Relaxed structures from a DFT study of CHCCH adsorbed on Al-terminated RuAl(100)

They can include metastable forms and reference structures, such as a clean host or a free molecule. Learned potentials proposed many of the starting structures, and made any amorphous part.

A slab (Al48C3H2Ru36), relaxed in rev-vdW-DF2 with the first 48 atoms held:
89
Lattice="10.7907 0 0 -4.1503 9.9606 0 0 0 25" pbc="T T F"
Al 0 0 6
Al 4.15 0.83 6
Al 8.3 1.66 6
Al 1.66 2.49 6
Al 5.81 3.32 6
Al -0.83 4.15 6
Al 3.32 4.98 6
Al 7.471 5.81 6
Al 0.83 6.64 6
Al 4.98 7.471 6
Al -1.66 8.3 6
Al 2.49 9.131 6
Ru 2.075 0.415 7.496
Ru 6.225 1.245 7.496
Ru -0.415 2.075 7.496
Ru 3.735 2.905 7.496
Ru 7.886 3.735 7.496
Ru 1.245 4.565 7.496
Ru 5.395 5.395 7.496
Ru -1.245 6.225 7.496
Ru 2.905 7.056 7.496
Ru 7.055 7.886 7.496
Ru 0.415 8.716 7.496
Ru 4.565 9.546 7.496
Al 0 0 8.993
Al 4.15 0.83 8.993
Al 8.3 1.66 8.993
Al 1.66 2.49 8.993
Al 5.81 3.32 8.993
Al -0.83 4.15 8.993
Al 3.32 4.98 8.993
Al 7.471 5.81 8.993
Al 0.83 6.64 8.993
Al 4.98 7.471 8.993
Al -1.66 8.3 8.993
Al 2.49 9.131 8.993
Ru 2.075 0.415 10.489
Ru 6.225 1.245 10.489
Ru -0.415 2.075 10.489
Ru 3.735 2.905 10.489
Ru 7.886 3.735 10.489
Ru 1.245 4.565 10.489
Ru 5.395 5.395 10.489
Ru -1.245 6.225 10.489
Ru 2.905 7.056 10.489
Ru 7.055 7.886 10.489
Ru 0.415 8.716 10.489
Ru 4.565 9.546 10.489
Al 10.775 0.01 11.982
Al 4.127 0.834 11.95
Al 8.324 1.671 11.992
Al 1.645 2.501 11.982
Al 5.811 3.346 11.991
Al -0.831 4.125 11.992
Al 3.336 4.97 11.982
Al 7.447 5.8 11.991
Al 0.853 6.637 11.95
Al 4.996 7.46 11.982
Al -1.672 8.32 11.95
Al 2.502 9.111 11.95
Ru 6.212 1.225 13.422
Ru -1.232 6.245 13.422
Ru 2.059 0.426 13.499
Ru 2.922 7.045 13.499
Ru 0.415 8.716 13.513
Ru -0.451 2.099 13.602
Ru 3.743 2.897 13.553
Ru 7.886 3.735 13.552
Ru 1.238 4.574 13.553
Ru 5.431 5.371 13.601
Ru 7.066 7.882 13.553
Ru 4.555 9.549 13.553
Al -0.004 0.015 14.8
Al 4.136 0.818 14.76
Al 1.644 2.489 14.8
Al 3.336 4.982 14.8
Al 0.844 6.653 14.76
Al 4.985 7.455 14.8
Al -1.654 8.318 14.76
Al 2.484 9.113 14.761
Al 8.213 1.608 14.934
Al 5.795 3.22 14.934
Al -0.815 4.251 14.934
Al 7.558 5.863 14.934
C 7.886 3.735 15.749
C 7.171 2.663 16.367
C 8.6 4.808 16.367
H 7.141 2.618 17.469
H 8.631 4.853 17.469

A slab (Al48C3H2Ru36), relaxed in rev-vdW-DF2 with the first 48 atoms held:
89
Lattice="10.7907 0 0 -4.1503 9.9606 0 0 0 25" pbc="T T F"
Al 0 0 6
Al 4.15 0.83 6
Al 8.3 1.66 6
Al 1.66 2.49 6
Al 5.81 3.32 6
Al -0.83 4.15 6
Al 3.32 4.98 6
Al 7.471 5.81 6
Al 0.83 6.64 6
Al 4.98 7.471 6
Al -1.66 8.3 6
Al 2.49 9.131 6
Ru 2.075 0.415 7.496
Ru 6.225 1.245 7.496
Ru -0.415 2.075 7.496
Ru 3.735 2.905 7.496
Ru 7.886 3.735 7.496
Ru 1.245 4.565 7.496
Ru 5.395 5.395 7.496
Ru -1.245 6.225 7.496
Ru 2.905 7.056 7.496
Ru 7.055 7.886 7.496
Ru 0.415 8.716 7.496
Ru 4.565 9.546 7.496
Al 0 0 8.993
Al 4.15 0.83 8.993
Al 8.3 1.66 8.993
Al 1.66 2.49 8.993
Al 5.81 3.32 8.993
Al -0.83 4.15 8.993
Al 3.32 4.98 8.993
Al 7.471 5.81 8.993
Al 0.83 6.64 8.993
Al 4.98 7.471 8.993
Al -1.66 8.3 8.993
Al 2.49 9.131 8.993
Ru 2.075 0.415 10.489
Ru 6.225 1.245 10.489
Ru -0.415 2.075 10.489
Ru 3.735 2.905 10.489
Ru 7.886 3.735 10.489
Ru 1.245 4.565 10.489
Ru 5.395 5.395 10.489
Ru -1.245 6.225 10.489
Ru 2.905 7.056 10.489
Ru 7.055 7.886 10.489
Ru 0.415 8.716 10.489
Ru 4.565 9.546 10.489
Al 4.147 0.857 11.973
Al 8.298 1.644 11.986
Al 1.662 2.507 11.985
Al 5.814 3.295 11.975
Al -0.814 4.158 11.985
Al 3.318 4.938 11.975
Al 7.487 5.814 11.975
Al 0.792 6.623 11.966
Al 5.02 7.487 11.964
Al -1.678 8.296 11.972
Al 2.494 9.171 11.975
Al 6.622 9.955 11.984
Ru 2.907 7.053 13.354
Ru 2.062 0.422 13.526
Ru -0.416 2.075 13.534
Ru 7.898 3.729 13.527
Ru 5.393 5.383 13.48
Ru 0.413 8.728 13.468
Ru 6.225 1.215 13.569
Ru 3.735 2.931 13.565
Ru 1.282 4.612 13.606
Ru -1.23 6.233 13.561
Ru 7.043 7.88 13.554
Ru 4.526 9.503 13.608
Al 4.141 0.829 14.786
Al 8.296 1.649 14.809
Al 1.663 2.505 14.806
Al 5.818 3.317 14.787
Al -0.811 4.159 14.805
Al 7.456 5.802 14.787
Al 0.9 6.728 14.847
Al 4.919 7.392 14.827
Al -1.645 8.312 14.786
Al 6.623 9.952 14.803
Al 3.365 5.04 14.975
Al 2.436 9.056 14.973
C 3.74 6.064 16.741
C 1.973 7.962 16.688
C 2.854 7.012 16.982
H 1.096 8.161 17.314
H 4.61 5.878 17.378

A slab (Al48C3H2Ru36), relaxed in rev-vdW-DF2 with the first 48 atoms held:
89
Lattice="10.7907 0 0 -4.1503 9.9606 0 0 0 25" pbc="T T F"
Al 0 0 6
Al 4.15 0.83 6
Al 8.3 1.66 6
Al 1.66 2.49 6
Al 5.81 3.32 6
Al -0.83 4.15 6
Al 3.32 4.98 6
Al 7.471 5.81 6
Al 0.83 6.64 6
Al 4.98 7.471 6
Al -1.66 8.3 6
Al 2.49 9.131 6
Ru 2.075 0.415 7.496
Ru 6.225 1.245 7.496
Ru -0.415 2.075 7.496
Ru 3.735 2.905 7.496
Ru 7.886 3.735 7.496
Ru 1.245 4.565 7.496
Ru 5.395 5.395 7.496
Ru -1.245 6.225 7.496
Ru 2.905 7.056 7.496
Ru 7.055 7.886 7.496
Ru 0.415 8.716 7.496
Ru 4.565 9.546 7.496
Al 0 0 8.993
Al 4.15 0.83 8.993
Al 8.3 1.66 8.993
Al 1.66 2.49 8.993
Al 5.81 3.32 8.993
Al -0.83 4.15 8.993
Al 3.32 4.98 8.993
Al 7.471 5.81 8.993
Al 0.83 6.64 8.993
Al 4.98 7.471 8.993
Al -1.66 8.3 8.993
Al 2.49 9.131 8.993
Ru 2.075 0.415 10.489
Ru 6.225 1.245 10.489
Ru -0.415 2.075 10.489
Ru 3.735 2.905 10.489
Ru 7.886 3.735 10.489
Ru 1.245 4.565 10.489
Ru 5.395 5.395 10.489
Ru -1.245 6.225 10.489
Ru 2.905 7.056 10.489
Ru 7.055 7.886 10.489
Ru 0.415 8.716 10.489
Ru 4.565 9.546 10.489
Al 4.146 0.856 11.974
Al 8.299 1.644 11.985
Al 1.662 2.507 11.985
Al 5.814 3.295 11.974
Al -0.813 4.157 11.985
Al 3.317 4.939 11.974
Al 7.488 5.815 11.973
Al 0.791 6.623 11.965
Al 5.02 7.488 11.965
Al -1.678 8.296 11.973
Al 2.493 9.172 11.974
Al 6.623 9.954 11.985
Ru 2.905 7.055 13.353
Ru 2.062 0.421 13.527
Ru -0.415 2.075 13.534
Ru 7.898 3.729 13.527
Ru 5.395 5.383 13.474
Ru 0.416 8.728 13.473
Ru 6.225 1.217 13.567
Ru 3.735 2.933 13.567
Ru 1.283 4.61 13.608
Ru -1.231 6.233 13.559
Ru 7.041 7.878 13.558
Ru 4.527 9.501 13.607
Al 4.141 0.831 14.786
Al 8.297 1.647 14.808
Al 1.664 2.503 14.808
Al 5.819 3.319 14.786
Al -0.812 4.159 14.804
Al 7.455 5.801 14.786
Al 0.897 6.724 14.838
Al 4.914 7.387 14.838
Al -1.645 8.31 14.786
Al 6.622 9.952 14.804
Al 3.369 5.047 14.974
Al 2.441 9.064 14.974
C 3.788 6.106 16.714
C 2.021 8.005 16.714
C 2.905 7.056 16.98
H 4.662 5.913 17.346
H 1.149 8.2 17.349

A slab (Al48C3H2Ru36), relaxed in rev-vdW-DF2 with the first 48 atoms held:
89
Lattice="10.7907 0 0 -4.1503 9.9606 0 0 0 25" pbc="T T F"
Al 0 0 6
Al 4.15 0.83 6
Al 8.3 1.66 6
Al 1.66 2.49 6
Al 5.81 3.32 6
Al -0.83 4.15 6
Al 3.32 4.98 6
Al 7.471 5.81 6
Al 0.83 6.64 6
Al 4.98 7.471 6
Al -1.66 8.3 6
Al 2.49 9.131 6
Ru 2.075 0.415 7.496
Ru 6.225 1.245 7.496
Ru -0.415 2.075 7.496
Ru 3.735 2.905 7.496
Ru 7.886 3.735 7.496
Ru 1.245 4.565 7.496
Ru 5.395 5.395 7.496
Ru -1.245 6.225 7.496
Ru 2.905 7.056 7.496
Ru 7.055 7.886 7.496
Ru 0.415 8.716 7.496
Ru 4.565 9.546 7.496
Al 0 0 8.993
Al 4.15 0.83 8.993
Al 8.3 1.66 8.993
Al 1.66 2.49 8.993
Al 5.81 3.32 8.993
Al -0.83 4.15 8.993
Al 3.32 4.98 8.993
Al 7.471 5.81 8.993
Al 0.83 6.64 8.993
Al 4.98 7.471 8.993
Al -1.66 8.3 8.993
Al 2.49 9.131 8.993
Ru 2.075 0.415 10.489
Ru 6.225 1.245 10.489
Ru -0.415 2.075 10.489
Ru 3.735 2.905 10.489
Ru 7.886 3.735 10.489
Ru 1.245 4.565 10.489
Ru 5.395 5.395 10.489
Ru -1.245 6.225 10.489
Ru 2.905 7.056 10.489
Ru 7.055 7.886 10.489
Ru 0.415 8.716 10.489
Ru 4.565 9.546 10.489
Al 0.003 0.042 11.975
Al 4.133 0.823 11.985
Al 8.297 1.686 11.974
Al 1.658 2.474 11.985
Al 5.813 3.337 11.985
Al -0.826 4.125 11.974
Al 3.338 4.987 11.985
Al 7.467 5.769 11.975
Al 0.848 6.645 11.973
Al 4.941 7.453 11.965
Al -1.621 8.318 11.965
Al 2.472 9.126 11.974
Ru 7.055 7.886 13.353
Ru 6.213 1.251 13.527
Ru 3.735 2.905 13.534
Ru 1.258 4.559 13.527
Ru -1.245 6.213 13.472
Ru 4.566 9.558 13.474
Ru 2.038 0.37 13.607
Ru -0.415 2.047 13.566
Ru 7.886 3.764 13.567
Ru 5.434 5.44 13.608
Ru 2.919 7.062 13.558
Ru 0.401 8.708 13.559
Al 4.132 0.822 14.804
Al 8.292 1.662 14.786
Al 1.656 2.477 14.807
Al 5.814 3.333 14.808
Al -0.821 4.149 14.786
Al 3.338 4.989 14.804
Al 0.815 6.63 14.786
Al 5.046 7.554 14.837
Al -1.727 8.216 14.84
Al 2.505 9.14 14.787
Al 7.521 5.879 14.972
Al 6.592 9.895 14.973
C -2.84 6.948 16.707
C 6.176 8.838 16.715
C 7.064 7.893 16.98
H -1.965 6.754 17.337
H 5.304 9.031 17.348

A slab (Al48C3H2Ru36), relaxed in rev-vdW-DF2 with the first 48 atoms held:
89
Lattice="10.7907 0 0 -4.1503 9.9606 0 0 0 25" pbc="T T F"
Al 0 0 6
Al 4.15 0.83 6
Al 8.3 1.66 6
Al 1.66 2.49 6
Al 5.81 3.32 6
Al -0.83 4.15 6
Al 3.32 4.98 6
Al 7.471 5.81 6
Al 0.83 6.64 6
Al 4.98 7.471 6
Al -1.66 8.3 6
Al 2.49 9.131 6
Ru 2.075 0.415 7.496
Ru 6.225 1.245 7.496
Ru -0.415 2.075 7.496
Ru 3.735 2.905 7.496
Ru 7.886 3.735 7.496
Ru 1.245 4.565 7.496
Ru 5.395 5.395 7.496
Ru -1.245 6.225 7.496
Ru 2.905 7.056 7.496
Ru 7.055 7.886 7.496
Ru 0.415 8.716 7.496
Ru 4.565 9.546 7.496
Al 0 0 8.993
Al 4.15 0.83 8.993
Al 8.3 1.66 8.993
Al 1.66 2.49 8.993
Al 5.81 3.32 8.993
Al -0.83 4.15 8.993
Al 3.32 4.98 8.993
Al 7.471 5.81 8.993
Al 0.83 6.64 8.993
Al 4.98 7.471 8.993
Al -1.66 8.3 8.993
Al 2.49 9.131 8.993
Ru 2.075 0.415 10.489
Ru 6.225 1.245 10.489
Ru -0.415 2.075 10.489
Ru 3.735 2.905 10.489
Ru 7.886 3.735 10.489
Ru 1.245 4.565 10.489
Ru 5.395 5.395 10.489
Ru -1.245 6.225 10.489
Ru 2.905 7.056 10.489
Ru 7.055 7.886 10.489
Ru 0.415 8.716 10.489
Ru 4.565 9.546 10.489
Al 0.002 0.004 11.97
Al 4.155 0.803 11.97
Al 8.312 1.647 11.956
Al 1.644 2.499 11.958
Al 5.794 3.326 11.956
Al -0.824 4.156 11.983
Al 3.323 4.984 11.97
Al 7.473 5.818 11.983
Al 0.833 6.648 11.983
Al 4.995 7.46 11.958
Al -1.655 8.306 11.983
Al 2.463 9.125 11.97
Ru 7.874 3.719 13.437
Ru 2.07 0.447 13.498
Ru 6.216 1.231 13.511
Ru 3.731 2.913 13.492
Ru 1.22 4.548 13.546
Ru -1.229 6.25 13.5
Ru 2.937 7.063 13.498
Ru 7.049 7.856 13.546
Ru 4.574 9.545 13.492
Ru -0.43 2.105 13.575
Ru 5.428 5.393 13.575
Ru 0.381 8.664 13.715
Al 10.78 0.004 14.768
Al 4.132 0.894 14.779
Al 8.279 1.671 14.771
Al 1.66 2.5 14.803
Al 5.829 3.304 14.771
Al 3.328 4.972 14.768
Al 1.001 6.549 14.835
Al 4.989 7.474 14.803
Al -1.811 8.424 14.835
Al 2.556 9.139 14.779
Al -0.939 4.167 14.963
Al 7.528 5.716 14.963
C -1.099 6.444 15.617
C -0.312 7.624 15.947
C -1.763 5.449 16.394
H -0.106 7.935 16.987
H -1.723 5.509 17.495
